Relaxed structures: In0.1875Ga0.8125Sb/In0.0625Al0.5Ga0.4375As0.3125Sb0.6875 on GaSb(001)

Each layer is strained to the substrate's lattice, and an alloy is one quasirandom cell.

Bulk In0.0625Al0.5Ga0.4375As0.3125Sb0.6875, strained in its (001) plane (8 Al, 5 As, 7 Ga, 1 In and 11 Sb atoms), relaxed in r2SCAN+rVV10:
32
Lattice="8.6394 0 0 0 8.6394 0 0 0 11.8429" pbc="T T T"
Al 0.008 4.314 0.777
Ga 4.315 4.295 0.813
Al 4.442 0.026 0.887
Al 8.524 0.014 0.858
Sb 2.151 4.329 2.322
Sb 6.49 4.33 2.306
Sb 2.146 8.638 2.317
As 6.501 8.626 2.326
Ga 6.561 2.077 3.711
Al 2.036 2.173 3.816
Al 6.486 6.571 3.797
Al 2.16 6.474 3.894
Sb 4.333 2.149 5.155
As 8.599 2.159 5.167
As 4.354 6.479 5.177
As 8.61 6.475 5.176
Al 0.002 0.005 6.468
Ga 8.552 4.306 6.548
Ga 4.417 4.387 6.599
Ga 4.314 8.553 6.563
Sb 6.49 0.067 7.996
As 6.493 4.25 7.968
Sb 2.157 4.327 8.06
Sb 2.147 8.626 8.054
Ga 6.473 2.261 9.47
In 6.492 6.377 9.51
Ga 2.169 2.144 9.585
Al 2.157 6.492 9.624
Sb 4.36 2.168 11.092
Sb 8.602 2.157 11.073
Sb 0.045 6.498 11.181
Sb 4.285 6.483 11.198

A superlattice of the two layers (14 Al, 9 As, 29 Ga, 5 In and 39 Sb atoms), relaxed in r2SCAN:
96
Lattice="8.6394 0 0 0 8.6394 0 0 0 36.5575" pbc="T T T"
Ga 8.607 4.34 0.701
Ga 4.35 4.434 0.734
In 8.633 8.627 0.747
Ga 4.33 8.535 0.788
Sb 2.17 4.347 2.249
Sb 6.469 4.354 2.304
Sb 2.253 8.615 2.382
Sb 6.389 8.613 2.4
Ga 2.223 2.192 3.829
Ga 6.419 2.185 3.851
Ga 2.191 6.449 3.883
Ga 6.448 6.46 3.911
Sb 0.006 2.167 5.277
Sb 0.006 6.475 5.347
Sb 4.316 2.177 5.484
Sb 4.313 6.464 5.498
Ga 4.317 4.317 7.047
In 0.003 0.021 7.05
Ga 4.316 0.003 7.05
In 0.001 4.3 7.059
Sb 2.249 0.005 8.705
Sb 6.39 0.005 8.704
Sb 2.264 4.314 8.683
Sb 6.374 4.314 8.681
Ga 2.215 2.176 10.23
Ga 6.421 2.178 10.235
Ga 2.212 6.463 10.224
Ga 6.425 6.461 10.228
Sb 0.002 2.246 11.688
Sb 0.002 6.392 11.688
Sb 4.314 2.163 11.843
Sb 4.315 6.475 11.842
In 8.638 0 13.331
Ga 0.011 4.318 13.336
Ga 4.318 0.002 13.371
Ga 4.307 4.316 13.388
Sb 2.152 4.312 14.945
Sb 6.487 4.311 14.891
Sb 2.24 0.001 14.979
Sb 6.395 0.004 14.973
Ga 6.449 6.456 16.447
Ga 2.175 2.148 16.516
Ga 6.463 2.179 16.475
Ga 2.186 6.483 16.496
Sb 8.618 2.126 18.023
Sb 8.612 6.508 17.962
Sb 4.34 2.156 18.063
Sb 4.343 6.474 18.053
Al 8.629 4.347 19.479
Ga 4.327 4.318 19.572
Al 8.529 8.604 19.607
Al 4.435 8.631 19.652
Sb 2.133 4.355 21.049
Sb 6.503 4.336 21.065
Sb 2.141 8.603 21.08
As 6.505 8.607 21.085
Ga 6.568 2.074 22.471
Al 2.029 2.176 22.541
Al 6.49 6.564 22.575
Al 2.155 6.462 22.677
Sb 4.325 2.152 23.908
As 8.61 2.158 23.931
As 4.354 6.473 23.958
As 8.61 6.473 23.964
Al 0.005 0.008 25.25
Ga 8.559 4.302 25.34
Ga 4.312 8.557 25.339
Ga 4.417 4.379 25.382
Sb 6.491 0.071 26.783
As 6.494 4.249 26.763
Sb 2.146 8.626 26.848
Sb 2.161 4.326 26.864
Ga 6.477 2.261 28.274
In 6.494 6.38 28.314
Ga 2.17 2.14 28.393
Al 2.154 6.496 28.432
Sb 4.363 2.162 29.903
Sb 8.603 2.16 29.891
Sb 0.045 6.496 30.005
Sb 4.285 6.492 30.012
Al 8.519 0.02 31.529
Al 0.015 4.31 31.459
Ga 4.312 4.295 31.462
Al 4.447 0.033 31.562
Sb 2.142 0.015 32.989
Sb 2.17 4.318 33.005
Sb 6.475 4.33 32.972
As 6.504 8.635 33.019
Ga 6.551 2.097 34.415
Al 2.052 2.168 34.528
Al 6.475 6.562 34.479
Al 2.171 6.486 34.552
As 8.623 6.408 35.812
Sb 4.341 2.14 35.913
As 8.598 2.237 35.856
As 4.341 6.512 35.869
